Relaxed structures from a DFT study of the etch step (*O)3Ti(OH) + HF(g) → (*O)3TiF + H2O(g) (HF replacing OH; Ti in place of the reacting Si atom) on α-cristobalite SiO2(101) with 4.9 single silanols per nm²

They can include metastable forms, forms that only their symmetry keeps from distorting, and reference structures, such as a clean host or a free molecule. Many lattices were held, and may come from another functional. Learned potentials proposed many of the starting structures, and made any amorphous part.

A slab (1 F, 17 H, 64 O, 31 Si and 1 Ti atoms), relaxed in r2SCAN+rVV10 with the first 40 atoms held:
114
Lattice="12.8567 0 0 -2.0524 12.6918 0 0 0 25" pbc="T T F"
H 7.08 2.814 6
H 3.353 5.987 6
H -0.375 9.16 6
H 8.755 12.333 6
H 1.73 0.184 6.474
H 10.859 3.357 6.474
H 7.132 6.53 6.474
H 3.405 9.703 6.474
O 5.86 1.102 7.332
O 2.133 4.275 7.332
O 11.262 7.448 7.332
O 7.535 10.621 7.332
Si 6.589 2.542 7.355
Si 2.862 5.715 7.355
Si -0.866 8.888 7.355
Si 8.264 12.061 7.355
Si 2.254 0.295 7.843
O 9.267 0.518 7.774
Si 11.383 3.467 7.843
O 5.539 3.691 7.774
Si 7.656 6.64 7.843
O 1.812 6.864 7.774
Si 3.929 9.813 7.843
O 10.941 10.037 7.774
O 0 2.816 7.898
O 9.129 5.989 7.898
O 5.402 9.162 7.898
O 1.675 12.335 7.898
Si 5.232 0.017 8.345
O 2.383 1.84 8.29
Si 1.505 3.19 8.345
O 11.512 5.013 8.29
Si 10.634 6.363 8.345
O 7.785 8.186 8.29
Si 6.907 9.536 8.345
O 4.058 11.358 8.29
O 7.806 2.577 8.414
O 4.078 5.75 8.414
O 0.351 8.923 8.414
O 9.481 12.096 8.414
Si 9.109 1.72 8.849
Si 5.38 4.891 8.849
Si 1.651 8.065 8.849
O 10.408 2.68 8.863
O 6.679 5.851 8.866
O 2.953 9.02 8.868
Si 10.777 11.238 8.853
O -0.773 12.189 8.867
O 5.245 0.62 9.847
O 1.54 3.848 9.816
O 10.68 7.01 9.819
O 6.873 10.185 9.831
O 8.944 1.139 10.342
O 5.199 4.291 10.338
O 1.456 7.466 10.338
O 10.547 10.662 10.344
O 0.16 2.129 11.22
O 9.179 5.357 11.195
Si 9.993 6.755 11.249
O 5.502 8.459 11.23
O 1.67 11.666 11.238
Si 4.5 0.397 11.26
Si 0.881 3.578 11.258
Si 6.229 9.923 11.293
O 3.472 1.626 11.513
O -0.175 4.754 11.592
O 8.986 7.967 11.577
O 5.207 11.054 11.796
Si 9.469 1.38 11.855
Si 5.694 4.46 11.87
Si 1.929 7.663 11.871
Si 11.052 10.834 11.873
O 10.935 0.745 12.082
O 7.175 3.868 12.105
O 3.405 7.051 12.115
O -0.351 10.158 12.051
O 9.613 2.96 12.182
O 2.053 9.229 12.249
Si 8.716 4.291 12.332
O 5.79 6.027 12.263
Si 4.959 7.401 12.324
Si 1.173 10.584 12.345
O -1.621 12.391 12.266
Si 12.48 1.096 12.358
O 2.038 3.644 12.392
O 11.142 6.747 12.39
O 7.423 9.918 12.393
O 5.551 0.453 12.497
Si 3.331 2.721 12.706
Si -0.395 5.879 12.74
Si 8.742 9.066 12.741
O 8.433 0.657 12.846
O 4.647 3.657 12.805
O 0.882 6.873 12.821
O 10.007 10.069 12.846
Ti 4.946 12.308 13.152
O -0.156 1.788 13.818
O 8.929 4.975 13.798
O 5.178 8.068 13.82
O 1.341 11.223 13.834
O 2.974 1.991 14.119
H 6.101 8.063 14.127
O 8.383 8.314 14.146
H 4.547 9.59 14.061
H 0.749 1.735 14.162
H 9.829 4.916 14.151
O -0.74 5.163 14.161
O 4.251 10.524 14.24
H -0.359 4.291 14.322
H 8.776 7.445 14.295
H 2.163 10.952 14.263
H 3.475 1.203 14.354
F 6.907 0.049 14.923
H 4.45 10.736 15.162

A slab (1 F, 17 H, 64 O, 31 Si and 1 Ti atoms), relaxed in r2SCAN+rVV10 with the first 40 atoms held:
114
Lattice="12.8567 0 0 -2.0524 12.6918 0 0 0 25" pbc="T T F"
H 7.08 2.814 6
H 3.353 5.987 6
H -0.375 9.16 6
H 8.755 12.333 6
H 1.73 0.184 6.474
H 10.859 3.357 6.474
H 7.132 6.53 6.474
H 3.405 9.703 6.474
O 5.86 1.102 7.332
O 2.133 4.275 7.332
O 11.262 7.448 7.332
O 7.535 10.621 7.332
Si 6.589 2.542 7.355
Si 2.862 5.715 7.355
Si -0.866 8.888 7.355
Si 8.264 12.061 7.355
Si 2.254 0.295 7.843
O 9.267 0.518 7.774
Si 11.383 3.467 7.843
O 5.539 3.691 7.774
Si 7.656 6.64 7.843
O 1.812 6.864 7.774
Si 3.929 9.813 7.843
O 10.941 10.037 7.774
O 0 2.816 7.898
O 9.129 5.989 7.898
O 5.402 9.162 7.898
O 1.675 12.335 7.898
Si 5.232 0.017 8.345
O 2.383 1.84 8.29
Si 1.505 3.19 8.345
O 11.512 5.013 8.29
Si 10.634 6.363 8.345
O 7.785 8.186 8.29
Si 6.907 9.536 8.345
O 4.058 11.358 8.29
O 7.806 2.577 8.414
O 4.078 5.75 8.414
O 0.351 8.923 8.414
O 9.481 12.096 8.414
Si 9.109 1.722 8.849
Si 1.648 8.064 8.85
O 10.409 2.679 8.864
Si 5.378 4.892 8.856
O 6.68 5.849 8.865
O 2.955 9.018 8.869
Si 10.778 11.237 8.853
O -0.773 12.19 8.866
O 5.25 0.623 9.843
O 1.547 3.856 9.813
O 10.679 7.019 9.815
O 6.889 10.151 9.844
O 1.428 7.473 10.336
O 10.544 10.671 10.347
O 8.949 1.154 10.354
O 5.199 4.312 10.355
Si 4.489 0.403 11.249
O 0.169 2.147 11.219
O 9.136 5.411 11.192
Si 9.985 6.789 11.245
O 1.676 11.67 11.238
Si 0.891 3.595 11.258
O 5.544 8.407 11.294
Si 6.266 9.857 11.303
O 3.453 1.623 11.49
O -0.168 4.768 11.59
O 9.002 8.021 11.571
O 5.199 11.006 11.731
Si 9.5 1.443 11.852
Si 5.679 4.459 11.897
Si 1.912 7.667 11.867
Si 11.067 10.85 11.87
O -0.342 10.165 12.032
O 10.947 0.787 12.099
O 7.171 3.879 12.117
O 3.382 7.03 12.066
O 9.632 3.023 12.155
Si 8.704 4.335 12.329
O 5.749 6.009 12.349
O 2.05 9.229 12.254
O -1.607 12.41 12.253
Si 12.502 1.116 12.362
O 2.046 3.651 12.395
O 11.13 6.751 12.387
Si 4.916 7.388 12.393
O 7.435 9.943 12.418
Si 1.182 10.595 12.361
O 5.571 0.48 12.464
Si 3.32 2.697 12.703
Si -0.404 5.889 12.739
O 4.649 3.612 12.815
O 0.868 6.886 12.827
Si 8.767 9.092 12.765
O 8.453 0.744 12.871
O 10.017 10.113 12.858
Ti 5.016 12.31 12.95
O -0.129 1.802 13.822
O 8.929 5.004 13.799
O 1.385 11.265 13.816
O 4.981 8.07 13.875
O 2.954 1.919 14.088
H 9.834 4.952 14.143
H 3.315 1.03 14.212
H 0.78 1.761 14.157
O -0.759 5.162 14.153
O 8.45 8.329 14.162
H -0.376 4.291 14.314
H 8.771 7.425 14.268
H 5.858 8.194 14.263
H 1.902 10.7 14.453
F 4.888 11.686 14.616
H 3.469 9.107 14.822
O 2.993 9.777 15.339
H 3.677 10.433 15.522

A slab (1 F, 17 H, 64 O, 31 Si and 1 Ti atoms), relaxed in r2SCAN+rVV10 with the first 40 atoms held:
114
Lattice="12.8567 0 0 -2.0524 12.6918 0 0 0 25" pbc="T T F"
H 7.08 2.814 6
H 3.353 5.987 6
H -0.375 9.16 6
H 8.755 12.333 6
H 1.73 0.184 6.474
H 10.859 3.357 6.474
H 7.132 6.53 6.474
H 3.405 9.703 6.474
O 5.86 1.102 7.332
O 2.133 4.275 7.332
O 11.262 7.448 7.332
O 7.535 10.621 7.332
Si 6.589 2.542 7.355
Si 2.862 5.715 7.355
Si -0.866 8.888 7.355
Si 8.264 12.061 7.355
Si 2.254 0.295 7.843
O 9.267 0.518 7.774
Si 11.383 3.467 7.843
O 5.539 3.691 7.774
Si 7.656 6.64 7.843
O 1.812 6.864 7.774
Si 3.929 9.813 7.843
O 10.941 10.037 7.774
O 0 2.816 7.898
O 9.129 5.989 7.898
O 5.402 9.162 7.898
O 1.675 12.335 7.898
Si 5.232 0.017 8.345
O 2.383 1.84 8.29
Si 1.505 3.19 8.345
O 11.512 5.013 8.29
Si 10.634 6.363 8.345
O 7.785 8.186 8.29
Si 6.907 9.536 8.345
O 4.058 11.358 8.29
O 7.806 2.577 8.414
O 4.078 5.75 8.414
O 0.351 8.923 8.414
O 9.481 12.096 8.414
Si 10.774 11.237 8.85
Si 9.107 1.719 8.857
O 10.408 2.676 8.865
Si 5.378 4.892 8.857
O 6.681 5.847 8.865
Si 1.652 8.069 8.858
O 2.959 9.019 8.866
O -0.774 12.186 8.866
O 5.246 0.614 9.848
O 1.536 3.853 9.815
O 10.661 7.013 9.82
O 6.947 10.157 9.828
O 10.506 10.662 10.333
O 8.928 1.154 10.363
O 5.185 4.325 10.36
O 1.463 7.538 10.375
Si 4.464 0.383 11.241
O 0.136 2.159 11.228
O 9.156 5.373 11.21
O 5.535 8.388 11.202
Si 6.255 9.839 11.24
O 1.619 11.663 11.19
Si 0.873 3.601 11.26
Si 9.971 6.773 11.252
O 3.452 1.62 11.487
O -0.167 4.792 11.59
O 8.963 7.99 11.582
O 5.158 10.992 11.556
Si 9.449 1.398 11.884
Si 5.647 4.472 11.908
Si 1.902 7.745 11.924
Si 11.012 10.846 11.858
O -0.402 10.148 12.012
O 10.918 0.777 12.105
O 7.141 3.903 12.132
O 9.561 2.974 12.226
O 3.382 7.152 12.174
O -1.646 12.405 12.235
Si 12.469 1.116 12.362
O 2.033 3.65 12.391
Si 8.682 4.321 12.356
O 5.706 6.022 12.367
O 11.12 6.767 12.39
Si 4.945 7.44 12.391
O 1.991 9.303 12.361
O 7.375 9.932 12.402
Si 1.093 10.652 12.357
O 5.528 0.388 12.476
Si 3.3 2.687 12.705
Si -0.409 5.91 12.742
O 4.623 3.613 12.82
O 0.853 6.917 12.838
Si 8.713 9.084 12.752
O 9.958 10.109 12.844
O 8.426 0.632 12.88
Ti 4.979 12.176 12.876
O 1.153 11.481 13.744
O -0.15 1.788 13.826
O 8.907 5.016 13.815
O 5.214 8.211 13.813
H 3.19 0.96 14.13
O 2.93 1.894 14.077
H 0.763 1.752 14.154
H 9.808 4.956 14.164
O -0.764 5.182 14.154
H 6.121 8.133 14.154
O 8.359 8.331 14.152
H -0.363 4.324 14.331
H 8.742 7.457 14.302
H 4.944 10.152 14.269
O 4.764 11.108 14.377
H 1.651 11.18 14.534
H 3.568 11.108 15.304
F 2.72 11.056 15.785

A slab (1 F, 17 H, 64 O, 31 Si and 1 Ti atoms), relaxed in r2SCAN+rVV10 with the first 40 atoms held:
114
Lattice="12.8567 0 0 -2.0524 12.6918 0 0 0 25" pbc="T T F"
H 7.08 2.814 6
H 3.353 5.987 6
H -0.375 9.16 6
H 8.755 12.333 6
H 1.73 0.184 6.474
H 10.859 3.357 6.474
H 7.132 6.53 6.474
H 3.405 9.703 6.474
O 5.86 1.102 7.332
O 2.133 4.275 7.332
O 11.262 7.448 7.332
O 7.535 10.621 7.332
Si 6.589 2.542 7.355
Si 2.862 5.715 7.355
Si -0.866 8.888 7.355
Si 8.264 12.061 7.355
Si 2.254 0.295 7.843
O 9.267 0.518 7.774
Si 11.383 3.467 7.843
O 5.539 3.691 7.774
Si 7.656 6.64 7.843
O 1.812 6.864 7.774
Si 3.929 9.813 7.843
O 10.941 10.037 7.774
O 0 2.816 7.898
O 9.129 5.989 7.898
O 5.402 9.162 7.898
O 1.675 12.335 7.898
Si 5.232 0.017 8.345
O 2.383 1.84 8.29
Si 1.505 3.19 8.345
O 11.512 5.013 8.29
Si 10.634 6.363 8.345
O 7.785 8.186 8.29
Si 6.907 9.536 8.345
O 4.058 11.358 8.29
O 7.806 2.577 8.414
O 4.078 5.75 8.414
O 0.351 8.923 8.414
O 9.481 12.096 8.414
Si 10.775 11.237 8.848
Si 9.108 1.719 8.858
O 10.409 2.677 8.864
Si 5.379 4.893 8.853
O 6.68 5.85 8.864
Si 1.651 8.065 8.851
O 2.954 9.022 8.868
O -0.772 12.186 8.868
O 5.218 0.636 9.837
O 1.549 3.85 9.816
O 10.681 7.022 9.814
O 6.906 10.167 9.833
O 1.457 7.481 10.345
O 10.523 10.653 10.332
O 8.949 1.156 10.368
O 5.201 4.313 10.351
O 0.183 2.137 11.232
O 9.181 5.372 11.187
Si 9.996 6.769 11.245
O 5.542 8.399 11.229
Si 4.48 0.438 11.259
Si 0.899 3.589 11.265
Si 6.261 9.849 11.275
O 1.687 11.687 11.27
O 3.443 1.645 11.53
O -0.163 4.764 11.59
O 8.987 7.982 11.579
O 5.176 10.985 11.687
Si 9.499 1.411 11.879
Si 5.691 4.472 11.888
Si 1.932 7.679 11.881
Si 11.047 10.825 11.851
O -0.362 10.124 11.995
O 10.962 0.775 12.1
O 7.181 3.885 12.103
O 3.407 7.07 12.114
O 9.622 2.989 12.205
O -1.607 12.38 12.237
Si 8.715 4.319 12.333
O 5.773 6.024 12.329
O 2.035 9.244 12.274
Si 1.147 10.594 12.336
O 5.601 0.528 12.429
Si 12.517 1.095 12.365
O 2.044 3.661 12.409
O 11.145 6.756 12.384
Si 4.956 7.413 12.385
O 7.421 9.926 12.401
Si 3.33 2.73 12.745
Si -0.39 5.889 12.736
O 4.663 3.644 12.816
O 0.883 6.886 12.826
Si 8.748 9.07 12.754
O 10.006 10.084 12.847
O 8.481 0.676 12.902
Ti 4.994 12.278 12.911
O -0.091 1.754 13.832
O 8.928 5.022 13.792
O 5.138 8.137 13.835
O 1.293 11.32 13.779
H 0.822 1.713 14.161
O 2.982 2.019 14.155
H 9.825 4.954 14.152
O -0.745 5.177 14.157
H 6.04 8.147 14.184
O 8.421 8.315 14.157
H -0.325 4.33 14.348
H 8.73 7.406 14.255
H 3.625 1.424 14.581
H 1.004 10.876 14.579
O 4.587 11.58 14.568
H 4.559 10.626 14.725
H 3.389 12.491 15.225
F 4.817 0.436 15.575

A slab (1 F, 17 H, 64 O, 31 Si and 1 Ti atoms), relaxed in r2SCAN+rVV10 with the first 40 atoms held:
114
Lattice="12.8567 0 0 -2.0524 12.6918 0 0 0 25" pbc="T T F"
H 7.08 2.814 6
H 3.353 5.987 6
H -0.375 9.16 6
H 8.755 12.333 6
H 1.73 0.184 6.474
H 10.859 3.357 6.474
H 7.132 6.53 6.474
H 3.405 9.703 6.474
O 5.86 1.102 7.332
O 2.133 4.275 7.332
O 11.262 7.448 7.332
O 7.535 10.621 7.332
Si 6.589 2.542 7.355
Si 2.862 5.715 7.355
Si -0.866 8.888 7.355
Si 8.264 12.061 7.355
Si 2.254 0.295 7.843
O 9.267 0.518 7.774
Si 11.383 3.467 7.843
O 5.539 3.691 7.774
Si 7.656 6.64 7.843
O 1.812 6.864 7.774
Si 3.929 9.813 7.843
O 10.941 10.037 7.774
O 0 2.816 7.898
O 9.129 5.989 7.898
O 5.402 9.162 7.898
O 1.675 12.335 7.898
Si 5.232 0.017 8.345
O 2.383 1.84 8.29
Si 1.505 3.19 8.345
O 11.512 5.013 8.29
Si 10.634 6.363 8.345
O 7.785 8.186 8.29
Si 6.907 9.536 8.345
O 4.058 11.358 8.29
O 7.806 2.577 8.414
O 4.078 5.75 8.414
O 0.351 8.923 8.414
O 9.481 12.096 8.414
Si 1.651 8.064 8.85
Si 9.106 1.718 8.859
O 10.408 2.675 8.864
Si 5.379 4.893 8.852
O 6.68 5.85 8.865
O 2.953 9.021 8.867
Si 10.779 11.238 8.854
O -0.774 12.192 8.865
O 5.224 0.629 9.841
O 1.536 3.86 9.811
O 10.662 7.016 9.819
O 6.913 10.175 9.827
O 1.456 7.47 10.34
O 8.926 1.154 10.363
O 5.193 4.321 10.352
O 10.572 10.664 10.35
Si 4.452 0.43 11.242
O 0.134 2.174 11.224
O 9.162 5.379 11.215
O 5.473 8.469 11.223
O 1.605 11.709 11.233
Si 0.863 3.619 11.252
Si 9.97 6.782 11.252
Si 6.226 9.908 11.257
O 3.448 1.677 11.491
O -0.185 4.807 11.571
O 8.964 8.003 11.572
O 5.176 11.088 11.617
Si 9.445 1.39 11.886
Si 5.667 4.505 11.891
Si 1.914 7.697 11.876
Si 11.038 10.867 11.889
O 10.922 0.782 12.096
O 7.146 3.912 12.135
O 3.384 7.089 12.146
O -0.373 10.198 12.143
O 9.56 2.97 12.22
O 2.037 9.271 12.217
O 5.755 6.067 12.302
O -1.639 12.431 12.255
Si 12.466 1.137 12.362
O 2.013 3.687 12.392
Si 8.689 4.321 12.357
O 11.118 6.785 12.392
Si 4.934 7.451 12.371
O 7.374 9.947 12.397
Si 1.164 10.624 12.366
O 5.521 0.465 12.463
Si 3.303 2.757 12.699
Si -0.413 5.919 12.732
Si 8.709 9.099 12.74
O 4.619 3.689 12.815
O 0.854 6.922 12.824
O 9.958 10.122 12.84
O 8.445 0.619 12.893
Ti 4.929 12.244 12.973
O -0.16 1.824 13.822
O 8.916 5.013 13.817
O 5.156 8.171 13.828
O 1.408 11.264 13.843
O 2.935 2 14.095
O -0.755 5.181 14.143
O 8.361 8.345 14.142
H 0.75 1.778 14.156
H 9.818 4.956 14.164
H 6.068 8.149 14.158
H 4.656 10.012 14.225
H 2.284 11.078 14.215
H 3.414 1.19 14.307
H -0.378 4.305 14.291
H 8.736 7.467 14.283
O 4.461 10.966 14.295
F 6.694 0.463 15.11
H 4.548 12.21 15.286

A slab (1 F, 17 H, 64 O, 31 Si and 1 Ti atoms), relaxed in r2SCAN+rVV10 with the first 40 atoms held:
114
Lattice="12.8567 0 0 -2.0524 12.6918 0 0 0 25" pbc="T T F"
H 7.08 2.814 6
H 3.353 5.987 6
H -0.375 9.16 6
H 8.755 12.333 6
H 1.73 0.184 6.474
H 10.859 3.357 6.474
H 7.132 6.53 6.474
H 3.405 9.703 6.474
O 5.86 1.102 7.332
O 2.133 4.275 7.332
O 11.262 7.448 7.332
O 7.535 10.621 7.332
Si 6.589 2.542 7.355
Si 2.862 5.715 7.355
Si -0.866 8.888 7.355
Si 8.264 12.061 7.355
Si 2.254 0.295 7.843
O 9.267 0.518 7.774
Si 11.383 3.467 7.843
O 5.539 3.691 7.774
Si 7.656 6.64 7.843
O 1.812 6.864 7.774
Si 3.929 9.813 7.843
O 10.941 10.037 7.774
O 0 2.816 7.898
O 9.129 5.989 7.898
O 5.402 9.162 7.898
O 1.675 12.335 7.898
Si 5.232 0.017 8.345
O 2.383 1.84 8.29
Si 1.505 3.19 8.345
O 11.512 5.013 8.29
Si 10.634 6.363 8.345
O 7.785 8.186 8.29
Si 6.907 9.536 8.345
O 4.058 11.358 8.29
O 7.806 2.577 8.414
O 4.078 5.75 8.414
O 0.351 8.923 8.414
O 9.481 12.096 8.414
Si 9.107 1.719 8.859
O 10.408 2.675 8.865
Si 5.378 4.893 8.855
O 6.681 5.848 8.865
Si 1.651 8.066 8.852
O 2.955 9.02 8.867
Si 10.778 11.238 8.853
O -0.773 12.191 8.865
O 5.227 0.624 9.845
O 1.532 3.861 9.81
O 10.656 7.014 9.82
O 6.937 10.161 9.828
O 10.56 10.667 10.348
O 8.924 1.157 10.365
O 5.186 4.33 10.359
O 1.454 7.497 10.352
Si 4.449 0.418 11.243
O 0.119 2.181 11.222
O 9.145 5.39 11.221
O 5.51 8.408 11.203
Si 6.237 9.856 11.24
O 1.608 11.693 11.223
Si 0.856 3.623 11.25
Si 9.963 6.787 11.255
O 3.437 1.655 11.492
O -0.187 4.814 11.57
O 8.963 8.014 11.576
O 5.143 11.014 11.552
Si 9.439 1.402 11.89
Si 5.652 4.489 11.904
Si 1.906 7.712 11.893
Si 11.024 10.875 11.886
O 10.911 0.787 12.107
O 7.137 3.906 12.133
O 3.379 7.108 12.148
O -0.388 10.199 12.129
O 9.554 2.98 12.221
O -1.647 12.439 12.248
O 2.021 9.282 12.27
Si 12.458 1.145 12.365
O 2.012 3.685 12.384
Si 8.677 4.328 12.362
O 5.727 6.042 12.352
O 11.113 6.787 12.393
Si 4.933 7.442 12.382
O 7.358 9.942 12.402
Si 1.143 10.635 12.371
O 5.519 0.44 12.468
Si 3.285 2.735 12.7
Si -0.419 5.921 12.736
Si 8.704 9.106 12.748
O 4.612 3.652 12.817
O 0.849 6.924 12.829
O 9.944 10.139 12.841
O 8.419 0.631 12.885
Ti 4.953 12.198 12.873
O -0.165 1.834 13.821
O 8.898 5.015 13.822
O 5.154 8.212 13.812
O 1.336 11.332 13.831
O 2.892 1.973 14.084
O -0.763 5.183 14.145
O 8.358 8.355 14.149
H 0.744 1.788 14.158
H 9.791 4.938 14.188
H 6.057 8.17 14.165
H 3.292 1.113 14.26
H -0.375 4.315 14.307
H 8.75 7.488 14.31
H 4.729 10.173 14.298
O 4.593 11.138 14.345
H 2.174 11.164 14.282
H 4.985 11.935 15.76
F 5.204 12.603 16.39

A slab (1 F, 15 H, 63 O, 31 Si and 1 Ti atoms), relaxed in r2SCAN+rVV10 with the first 40 atoms held:
111
Lattice="12.8567 0 0 -2.0524 12.6918 0 0 0 25" pbc="T T F"
H 7.08 2.814 6
H 3.353 5.987 6
H -0.375 9.16 6
H 8.755 12.333 6
H 1.73 0.184 6.474
H 10.859 3.357 6.474
H 7.132 6.53 6.474
H 3.405 9.703 6.474
O 5.86 1.102 7.332
O 2.133 4.275 7.332
O 11.262 7.448 7.332
O 7.535 10.621 7.332
Si 6.589 2.542 7.355
Si 2.862 5.715 7.355
Si -0.866 8.888 7.355
Si 8.264 12.061 7.355
Si 2.254 0.295 7.843
O 9.267 0.518 7.774
Si 11.383 3.467 7.843
O 5.539 3.691 7.774
Si 7.656 6.64 7.843
O 1.812 6.864 7.774
Si 3.929 9.813 7.843
O 10.941 10.037 7.774
O 0 2.816 7.898
O 9.129 5.989 7.898
O 5.402 9.162 7.898
O 1.675 12.335 7.898
Si 5.232 0.017 8.345
O 2.383 1.84 8.29
Si 1.505 3.19 8.345
O 11.512 5.013 8.29
Si 10.634 6.363 8.345
O 7.785 8.186 8.29
Si 6.907 9.536 8.345
O 4.058 11.358 8.29
O 7.806 2.577 8.414
O 4.078 5.75 8.414
O 0.351 8.923 8.414
O 9.481 12.096 8.414
Si 9.109 1.721 8.853
O 10.41 2.677 8.864
Si 5.379 4.892 8.854
O 6.68 5.848 8.865
Si 1.649 8.065 8.852
O 2.953 9.021 8.868
Si 10.777 11.238 8.85
O -0.773 12.189 8.867
O 5.242 0.622 9.844
O 1.545 3.856 9.812
O 10.678 7.021 9.814
O 6.899 10.156 9.839
O 5.197 4.298 10.346
O 1.438 7.494 10.348
O 10.542 10.667 10.342
O 8.944 1.158 10.361
O 0.17 2.146 11.22
O 9.154 5.394 11.187
Si 9.985 6.783 11.244
Si 4.488 0.418 11.254
Si 0.885 3.598 11.255
O 5.532 8.412 11.266
Si 6.257 9.859 11.29
O 1.668 11.682 11.252
O 3.447 1.633 11.494
O -0.176 4.77 11.582
O 8.991 8.006 11.574
O 5.191 11.015 11.694
Si 9.487 1.431 11.867
Si 5.681 4.465 11.885
Si 1.923 7.672 11.883
Si 11.05 10.847 11.867
O -0.358 10.156 12.037
O 10.944 0.785 12.1
O 7.17 3.877 12.108
O 3.393 7.046 12.084
O 9.621 3.011 12.18
Si 8.702 4.331 12.329
O 5.759 6.016 12.314
O 2.031 9.236 12.295
Si 1.164 10.596 12.345
O -1.615 12.406 12.252
Si 12.497 1.116 12.361
O 2.039 3.665 12.391
O 11.134 6.757 12.384
Si 4.935 7.403 12.397
O 7.421 9.935 12.412
O 5.562 0.488 12.47
Si 3.317 2.719 12.699
Si -0.404 5.889 12.734
O 4.649 3.625 12.809
O 0.87 6.882 12.828
Si 8.752 9.083 12.762
O 8.451 0.72 12.887
O 10.002 10.108 12.852
Ti 5 12.288 12.947
O -0.125 1.801 13.821
O 8.916 5.02 13.793
O 1.343 11.335 13.79
O 5.044 8.074 13.864
H 0.79 1.771 14.143
O 2.944 1.955 14.091
H 9.818 4.97 14.142
O -0.756 5.16 14.148
H 8.703 7.392 14.235
H 5.919 8.246 14.23
O 8.46 8.324 14.167
H 3.364 1.1 14.25
H -0.388 4.28 14.295
H 1.5 10.779 14.558
F 4.802 11.609 14.564

A slab (1 F, 15 H, 63 O, 31 Si and 1 Ti atoms), relaxed in r2SCAN+rVV10 with the first 40 atoms held:
111
Lattice="12.8567 0 0 -2.0524 12.6918 0 0 0 25" pbc="T T F"
H 7.08 2.814 6
H 3.353 5.987 6
H -0.375 9.16 6
H 8.755 12.333 6
H 1.73 0.184 6.474
H 10.859 3.357 6.474
H 7.132 6.53 6.474
H 3.405 9.703 6.474
O 5.86 1.102 7.332
O 2.133 4.275 7.332
O 11.262 7.448 7.332
O 7.535 10.621 7.332
Si 6.589 2.542 7.355
Si 2.862 5.715 7.355
Si -0.866 8.888 7.355
Si 8.264 12.061 7.355
Si 2.254 0.295 7.843
O 9.267 0.518 7.774
Si 11.383 3.467 7.843
O 5.539 3.691 7.774
Si 7.656 6.64 7.843
O 1.812 6.864 7.774
Si 3.929 9.813 7.843
O 10.941 10.037 7.774
O 0 2.816 7.898
O 9.129 5.989 7.898
O 5.402 9.162 7.898
O 1.675 12.335 7.898
Si 5.232 0.017 8.345
O 2.383 1.84 8.29
Si 1.505 3.19 8.345
O 11.512 5.013 8.29
Si 10.634 6.363 8.345
O 7.785 8.186 8.29
Si 6.907 9.536 8.345
O 4.058 11.358 8.29
O 7.806 2.577 8.414
O 4.078 5.75 8.414
O 0.351 8.923 8.414
O 9.481 12.096 8.414
Si 9.109 1.721 8.853
O 10.409 2.677 8.864
Si 5.379 4.891 8.853
O 6.68 5.848 8.864
Si 1.65 8.065 8.852
O 2.954 9.021 8.868
Si 10.777 11.237 8.85
O -0.773 12.188 8.867
O 5.244 0.623 9.844
O 1.544 3.857 9.812
O 10.678 7.022 9.814
O 6.899 10.159 9.837
O 5.197 4.294 10.344
O 1.442 7.495 10.35
O 10.538 10.664 10.34
O 8.948 1.156 10.36
O 0.165 2.154 11.226
O 9.151 5.403 11.192
Si 9.985 6.79 11.245
Si 4.488 0.424 11.253
Si 0.884 3.604 11.256
O 5.533 8.418 11.266
Si 6.256 9.865 11.289
O 1.66 11.691 11.252
O 3.451 1.644 11.489
O -0.172 4.781 11.583
O 8.993 8.015 11.573
O 5.19 11.021 11.69
Si 9.488 1.434 11.866
Si 5.684 4.466 11.881
Si 1.926 7.68 11.885
Si 11.048 10.847 11.864
O -0.361 10.153 12.034
O 10.944 0.786 12.104
O 7.172 3.877 12.105
O 3.395 7.057 12.091
O 9.625 3.014 12.172
O -1.613 12.408 12.241
Si 8.704 4.332 12.329
O 5.763 6.018 12.301
O 2.03 9.246 12.292
Si 1.158 10.603 12.341
Si 12.498 1.116 12.363
O 2.04 3.672 12.392
O 11.134 6.766 12.385
Si 4.94 7.405 12.397
O 7.422 9.946 12.409
O 5.557 0.488 12.473
Si 3.319 2.726 12.697
Si -0.403 5.899 12.736
O 4.65 3.634 12.81
O 0.871 6.893 12.83
Si 8.75 9.092 12.761
O 8.448 0.727 12.884
O 10.002 10.114 12.855
Ti 5 12.291 12.946
O -0.12 1.79 13.827
O 8.917 5.013 13.796
O 1.331 11.35 13.784
O 5.063 8.063 13.868
H 0.796 1.766 14.144
O 2.949 1.958 14.088
H 9.819 4.961 14.147
O -0.758 5.171 14.149
H 3.378 1.108 14.247
H 8.722 7.414 14.25
H 5.944 8.221 14.229
O 8.445 8.334 14.164
H -0.368 4.305 14.316
H 1.38 10.8 14.571
F 4.812 11.605 14.559
